Relaxed structures: PdSn4 with Bi on 3 of 16 Sn sites

The cell and atoms relaxed within their starting symmetry. The learned potential PET-MAD chose the sites of any additives.

The crystal (Bi3Pd4Sn13), relaxed in r2SCAN:
20
Lattice="6.7213 -0.0638 -0.0427 3.1515 8.6288 0.0021 3.1897 -1.122 8.545" pbc="T T T"
Sn 6.021 1.783 0.465
Sn 7.992 7.566 0.483
Sn 4.98 7.958 0.928
Bi 7.419 4.574 1.988
Pd 8.292 1.754 2.128
Pd 9.847 6.178 2.12
Bi 4.019 3.437 2.274
Sn 6.463 0.034 3.334
Sn 3.448 0.437 3.749
Sn 5.423 6.214 3.767
Sn 8.053 2.678 4.772
Sn 9.1 5.634 4.799
Sn 5.057 3.102 5.248
Sn 7.623 -0.369 6.164
Pd 3.182 1.305 6.391
Pd 11.457 5.56 6.373
Sn 7.112 7.198 6.528
Sn 9.591 3.781 7.516
Bi 5.632 1.237 7.952
Sn 6.634 4.306 8.023
